Relaxed structures: I4/mmm ZrAl3(101) on Fm-3m CoSi2(110)

4 cells of ZrAl3(101) on 7 of CoSi2(110), with [1-1-1] along [1-11]; the film is strained by +2.3% and −3.2% in the plane and +0.7% along its normal. The learned potential PET-MAD placed the film on the substrate, for up to three pairs of terminations. DFT then relaxed up to 6 Å on each side of the interface, with the rest of the substrate held and the rest of the film rigid, and the same atoms of each slab alone.

The interface (72 Al, 49 Co, 98 Si and 24 Zr atoms), relaxed in r2SCAN+rVV10:
243
Lattice="-7.5065 5.3079 0 -11.2598 -10.6159 0 0 0 38.4" pbc="T T F"
Si -16.893 -6.584 7.321
Si -13.14 -6.584 7.321
Si -9.386 -6.584 7.321
Co -15.018 -5.305 7.257
Co -11.264 -5.305 7.257
Co -7.511 -5.305 7.257
Si -16.892 -4.029 7.326
Si -13.139 -4.029 7.326
Si -9.386 -4.029 7.326
Si -5.633 -4.029 7.326
Si -13.14 -1.276 7.321
Si -9.387 -1.276 7.321
Si -5.633 -1.276 7.321
Si -1.88 -1.276 7.321
Co -11.264 0.003 7.257
Co -7.511 0.003 7.257
Co -3.758 0.003 7.257
Co -0.005 0.003 7.257
Si -9.386 1.279 7.326
Si -5.633 1.279 7.326
Si -1.879 1.279 7.326
Si -11.26 -9.294 9.1
Co -13.137 -7.959 9.127
Co -9.384 -7.959 9.127
Si -15.013 -6.623 9.1
Si -11.26 -6.623 9.1
Si -7.507 -6.623 9.1
Si -15.013 -3.986 9.1
Si -11.26 -3.986 9.1
Si -7.506 -3.986 9.1
Co -13.137 -2.651 9.127
Co -9.384 -2.651 9.127
Co -5.631 -2.651 9.127
Si -11.26 -1.315 9.1
Si -7.507 -1.315 9.1
Si -3.753 -1.315 9.1
Si -11.26 1.322 9.1
Si -7.506 1.322 9.1
Si -3.753 1.322 9.1
Co -9.384 2.656 9.127
Co -5.631 2.656 9.127
Si -7.507 3.992 9.1
Si -16.89 -6.629 11.002
Si -13.137 -6.629 11.002
Si -9.383 -6.629 11.002
Co -15.015 -5.307 10.968
Co -11.262 -5.307 10.968
Co -7.508 -5.307 10.968
Si -16.89 -3.981 11.001
Si -13.137 -3.981 11.001
Si -9.384 -3.981 11.001
Si -5.63 -3.981 11.001
Si -13.137 -1.321 11.002
Si -9.383 -1.321 11.002
Si -5.63 -1.321 11.002
Si -1.877 -1.321 11.002
Co -11.262 0 10.968
Co -7.509 0 10.968
Co -3.755 0 10.968
Co -0.002 0.001 10.968
Si -9.384 1.327 11.001
Si -5.63 1.327 11.001
Si -1.877 1.327 11.001
Si -11.26 -9.289 12.851
Co -13.136 -7.962 12.851
Co -9.383 -7.962 12.851
Si -15.013 -6.635 12.851
Si -11.26 -6.635 12.851
Si -7.506 -6.635 12.851
Si -15.013 -3.981 12.851
Si -11.26 -3.981 12.851
Si -7.507 -3.981 12.851
Co -13.136 -2.654 12.851
Co -9.383 -2.654 12.851
Co -5.63 -2.654 12.851
Si -11.26 -1.327 12.851
Si -7.506 -1.327 12.851
Si -3.753 -1.327 12.851
Si -11.26 1.327 12.851
Si -7.507 1.327 12.851
Si -3.753 1.327 12.851
Co -9.383 2.654 12.851
Co -5.63 2.654 12.851
Si -7.507 3.981 12.851
Si -13.118 -9.299 14.718
Si -16.879 -6.622 14.708
Si -13.126 -6.645 14.728
Co -7.518 -5.3 14.724
Si -9.393 -3.966 14.716
Si -5.634 -3.972 14.71
Si -13.156 -1.33 14.743
Si -9.392 -1.304 14.698
Si -5.617 -1.328 14.715
Si -1.866 -1.343 14.736
Co -7.5 0.007 14.702
Co -3.74 0 14.726
Si -9.4 1.331 14.726
Si -5.616 1.323 14.707
Si -9.385 -6.65 14.751
Co -15.004 -5.299 14.759
Co -11.263 -5.296 14.755
Si -16.891 -3.958 14.762
Si -13.152 -3.947 14.762
Co -11.279 -0.003 14.756
Co -7.497 5.297 14.75
Si -7.492 -1.324 16.532
Si -7.517 1.357 16.513
Co -13.06 -8.016 16.606
Si -14.996 -6.638 16.61
Si -7.559 -6.557 16.621
Si -7.505 -3.952 16.558
Si -11.322 -3.925 16.576
Co -5.597 -2.659 16.595
Co -9.396 -2.603 16.558
Si -3.735 -1.274 16.609
Si -3.72 1.317 16.585
Co -9.416 2.63 16.637
Co -5.621 2.667 16.558
Si -7.506 3.992 16.64
Si -11.206 -9.381 16.671
Co -9.397 -7.942 16.703
Si -11.221 -6.546 16.652
Si -15.038 -4.021 16.656
Co -13.211 -2.588 16.676
Si -11.301 -1.281 16.666
Si -11.258 1.262 16.657
Si -13.072 -6.676 18.256
Si -9.405 -3.998 18.276
Co -7.534 0.039 18.344
Si -5.699 1.245 18.301
Si -5.636 -4.02 18.387
Si -1.865 -1.356 18.392
Si -9.331 -1.284 18.425
Si -5.557 -1.341 18.396
Si -5.59 3.935 18.43
Si -13.01 -9.319 18.51
Co -7.59 -5.199 18.513
Si -16.843 -4.057 18.483
Co -3.707 0.079 18.547
Si -9.447 1.304 18.486
Si -9.441 -6.628 18.593
Co -14.968 -5.406 18.609
Si -13.336 -3.787 18.558
Si -13.292 -1.27 18.607
Co -11.399 -5.009 18.655
Co -7.442 5.208 18.682
Co -11.269 -0.143 18.807
Al -11.003 -2.676 19.71
Al -4.378 2.148 20.073
Al -13.159 -5.638 20.312
Al -7.204 -1.034 20.263
Al -7.836 -3.532 20.385
Al -10.481 -5.728 20.74
Al -15.111 -3.841 20.737
Al -4.72 -0.422 20.704
Zr -10.424 -8.672 20.849
Al -13.214 -8.257 20.815
Zr -4.795 -3.302 20.814
Zr -7.604 -6.295 20.894
Zr -1.904 -0.557 20.876
Al -6.629 4.342 20.952
Al -12.308 -0.873 21.17
Al -9.467 1.773 21.151
Zr -9.544 -1.161 21.728
Zr -6.698 1.478 21.743
Zr -15.157 -6.448 21.914
Zr -12.327 -3.711 21.917
Al -9.39 -4.082 22.471
Al -12.174 -6.695 22.587
Al -6.558 -1.474 22.602
Al -3.78 1.243 22.552
Al -6.522 -4.412 22.774
Al -3.619 -1.743 22.83
Al -12.091 -9.674 22.904
Al -9.345 -7.048 22.904
Al -11.173 0.715 23.234
Al -8.312 3.385 23.219
Al -16.808 -4.599 23.252
Al -14.006 -1.969 23.311
Al -13.976 -4.824 23.849
Al -11.141 -2.148 23.833
Al -8.364 0.484 23.766
Al -5.543 3.099 23.825
Al -8.33 -2.437 24.347
Al -13.928 -7.728 24.357
Al -11.09 -5.051 24.374
Al -5.505 0.248 24.35
Zr -8.156 -5.425 24.825
Zr -5.354 -2.78 24.791
Zr -2.538 -0.119 24.828
Zr -10.979 -8.084 24.857
Al -15.724 -2.926 25.339
Al -12.898 -0.275 25.296
Al -10.085 2.377 25.281
Al -7.276 5.03 25.311
Zr -15.766 -5.735 25.775
Zr -12.951 -3.081 25.775
Zr -10.136 -0.427 25.775
Zr -7.321 2.227 25.775
Al -12.848 -6.054 26.281
Al -10.032 -3.4 26.281
Al -7.218 -0.746 26.281
Al -4.403 1.908 26.281
Al -12.796 -8.965 26.756
Al -9.981 -6.311 26.756
Al -7.166 -3.657 26.756
Al -4.351 -1.003 26.756
Al -9.944 -9.207 27.299
Al -7.129 -6.553 27.299
Al -4.314 -3.9 27.299
Al -1.5 -1.246 27.299
Al -14.605 -4.137 27.804
Al -11.79 -1.483 27.804
Al -8.975 1.171 27.804
Al -6.16 3.825 27.804
Al -14.566 -7.037 28.229
Al -11.751 -4.383 28.229
Al -8.937 -1.73 28.229
Al -6.122 0.924 28.229
Zr -11.661 -7.344 28.665
Zr -8.846 -4.69 28.665
Zr -6.031 -2.036 28.665
Zr -3.216 0.618 28.665
Al -11.694 -10.169 29.311
Al -8.879 -7.515 29.311
Al -6.064 -4.862 29.311
Al -3.249 -2.208 29.311
Zr -16.402 -5.045 29.777
Zr -13.587 -2.391 29.777
Zr -10.772 0.263 29.777
Zr -7.957 2.917 29.777
Al -13.453 -5.395 30.138
Al -10.638 -2.741 30.138
Al -7.824 -0.087 30.138
Al -5.009 2.567 30.138
Al -13.484 -8.225 30.681
Al -10.669 -5.571 30.681
Al -7.854 -2.917 30.681
Al -5.039 -0.263 30.681
Al -10.682 -8.418 31.239
Al -7.867 -5.764 31.239
Al -5.052 -3.11 31.239
Al -2.237 -0.456 31.239

The strained slab of I4/mmm ZrAl3(101) alone (72 Al and 24 Zr atoms), relaxed in r2SCAN+rVV10:
96
Lattice="-7.5065 5.3079 0 -11.2598 -10.6159 0 0 0 25.6" pbc="T T F"
Al -12.912 -5.972 7.235
Al -10.097 -3.318 7.235
Al -7.282 -0.664 7.235
Al -4.467 1.99 7.235
Al -13.205 -8.497 7.692
Al -10.39 -5.843 7.692
Al -7.575 -3.189 7.692
Al -4.76 -0.535 7.692
Zr -10.406 -8.674 8.098
Zr -7.591 -6.02 8.098
Zr -4.776 -3.366 8.098
Zr -1.961 -0.712 8.098
Al -15.108 -3.557 8.434
Al -12.293 -0.903 8.434
Al -9.478 1.751 8.434
Al -6.663 4.405 8.434
Zr -15.112 -6.425 9.001
Zr -12.297 -3.771 9.001
Zr -9.482 -1.117 9.001
Zr -6.668 1.537 9.001
Al -12.194 -6.737 9.671
Al -9.379 -4.083 9.671
Al -6.564 -1.429 9.671
Al -3.749 1.224 9.671
Al -12.113 -9.685 10.047
Al -9.298 -7.031 10.047
Al -6.483 -4.377 10.047
Al -3.668 -1.723 10.047
Al -16.807 -4.572 10.465
Al -13.992 -1.918 10.465
Al -11.177 0.736 10.465
Al -8.362 3.39 10.465
Al -13.983 -4.789 10.982
Al -11.168 -2.135 10.982
Al -8.353 0.519 10.982
Al -5.538 3.173 10.982
Al -13.948 -7.692 11.516
Al -11.133 -5.038 11.516
Al -8.318 -2.384 11.516
Al -5.503 0.27 11.516
Zr -10.994 -8.041 12.013
Zr -8.179 -5.387 12.013
Zr -5.364 -2.733 12.013
Zr -2.549 -0.079 12.013
Al -15.725 -2.896 12.486
Al -12.91 -0.242 12.486
Al -10.095 2.412 12.486
Al -7.28 5.065 12.486
Zr -15.771 -5.703 12.955
Zr -12.956 -3.049 12.955
Zr -10.141 -0.395 12.955
Zr -7.326 2.259 12.955
Al -12.852 -6.022 13.461
Al -10.037 -3.368 13.461
Al -7.222 -0.714 13.461
Al -4.407 1.94 13.461
Al -12.8 -8.933 13.936
Al -9.986 -6.279 13.936
Al -7.17 -3.625 13.936
Al -4.356 -0.971 13.936
Al -9.949 -9.176 14.479
Al -7.134 -6.522 14.479
Al -4.319 -3.868 14.479
Al -1.504 -1.214 14.479
Al -14.61 -4.106 14.984
Al -11.795 -1.452 14.984
Al -8.98 1.202 14.984
Al -6.165 3.856 14.984
Al -14.571 -7.006 15.409
Al -11.756 -4.352 15.409
Al -8.941 -1.698 15.409
Al -6.126 0.956 15.409
Zr -11.666 -7.312 15.845
Zr -8.851 -4.658 15.845
Zr -6.036 -2.004 15.845
Zr -3.221 0.65 15.845
Al -11.699 -10.138 16.491
Al -8.884 -7.484 16.491
Al -6.069 -4.83 16.491
Al -3.254 -2.176 16.491
Zr -16.407 -5.014 16.957
Zr -13.592 -2.36 16.957
Zr -10.777 0.294 16.957
Zr -7.962 2.948 16.957
Al -13.458 -5.363 17.318
Al -10.643 -2.709 17.318
Al -7.828 -0.055 17.318
Al -5.013 2.599 17.318
Al -13.489 -8.193 17.86
Al -10.674 -5.54 17.86
Al -7.859 -2.886 17.86
Al -5.044 -0.232 17.86
Al -10.687 -8.386 18.419
Al -7.872 -5.732 18.419
Al -5.057 -3.078 18.419
Al -2.242 -0.424 18.419
